Relaxed surfaces of Ra2PN2O2H (Pnma)

Miller indices refer to the conventional cell with roughly a = 7.9 Å, b = 5.9 Å, c = 10.5 Å. A slab's termination, or an adsorbate's site, needn't be the most stable one. Unless it was free, the lattice is the bulk crystal's, which may come from another functional.

A (010) slab (12 H, 24 N, 24 O, 12 P and 24 Ra atoms), relaxed in r2SCAN+rVV10 with the first 36 atoms held:
96
Lattice="7.8997 0 0 0 10.5015 0 0 0 33.2877" pbc="T T F"
O 5.498 6.966 13.44
O 1.548 8.787 13.44
O 6.351 1.715 13.904
O 2.401 3.536 13.904
Ra 1.232 0.765 15.158
P 5.834 0.878 15.158
N 4.171 0.951 15.158
H 3.839 1.917 15.158
H 7.789 3.334 15.158
N 0.222 4.3 15.158
P 1.884 4.373 15.158
Ra 5.182 4.486 15.158
N 2.451 5.847 15.158
Ra 7.874 7.241 15.158
Ra 3.924 8.511 15.158
N 6.401 9.905 15.158
O 6.351 1.715 16.412
O 2.401 3.536 16.412
O 5.498 6.966 16.876
O 1.548 8.787 16.876
N 1.499 0.597 18.13
Ra 3.976 1.991 18.13
Ra 0.026 3.26 18.13
N 5.448 4.654 18.13
Ra 2.717 6.016 18.13
P 6.016 6.129 18.13
N 7.678 6.201 18.13
H 0.11 7.168 18.13
H 4.06 8.584 18.13
P 2.066 9.623 18.13
N 3.728 9.551 18.13
Ra 6.667 9.737 18.13
O 5.498 6.966 19.384
O 1.548 8.787 19.384
O 6.351 1.715 19.847
O 2.401 3.536 19.847
H 4.037 1.273 8.219
O 6.526 1.675 8.194
O 2.577 3.576 8.194
H 0.087 3.977 8.219
N 4.212 0.923 9.164
Ra 1.209 1.319 9.244
Ra 5.159 3.931 9.244
N 0.262 4.327 9.164
P 5.894 0.736 9.26
P 1.944 4.515 9.26
N 2.488 6.004 9.335
N 6.438 9.748 9.335
Ra 7.893 7.261 9.36
Ra 3.943 8.491 9.36
O 6.245 1.506 10.654
O 2.295 3.745 10.654
O 5.519 7.014 10.929
O 1.569 8.738 10.929
N 1.493 0.586 12.136
N 5.442 4.665 12.136
Ra 3.938 1.974 12.195
Ra 7.888 3.277 12.195
Ra 2.748 6.01 12.202
P 6.01 6.141 12.165
N 7.678 6.207 12.155
N 3.728 9.545 12.155
P 2.061 9.611 12.165
Ra 6.698 9.742 12.202
H 0.119 7.164 12.28
H 4.069 8.588 12.28
H 3.831 1.913 21.008
H 7.781 3.337 21.008
Ra 1.202 0.759 21.086
P 5.839 0.89 21.122
N 4.172 0.956 21.133
N 0.222 4.294 21.133
P 1.889 4.361 21.122
Ra 5.151 4.492 21.086
Ra 0.012 7.225 21.093
Ra 3.962 8.527 21.093
N 2.457 5.836 21.152
N 6.407 9.916 21.152
O 6.33 1.763 22.358
O 2.381 3.487 22.358
O 5.604 6.757 22.634
O 1.655 8.995 22.634
Ra 3.956 2.011 23.928
Ra 0.006 3.24 23.928
N 1.462 0.753 23.952
N 5.412 4.498 23.952
P 5.955 5.987 24.027
Ra 2.741 6.57 24.044
Ra 6.69 9.182 24.044
P 2.006 9.766 24.027
N 7.637 6.174 24.124
N 3.688 9.578 24.124
H 7.813 6.524 25.069
O 5.323 6.926 25.094
O 1.373 8.826 25.094
H 3.863 9.228 25.069
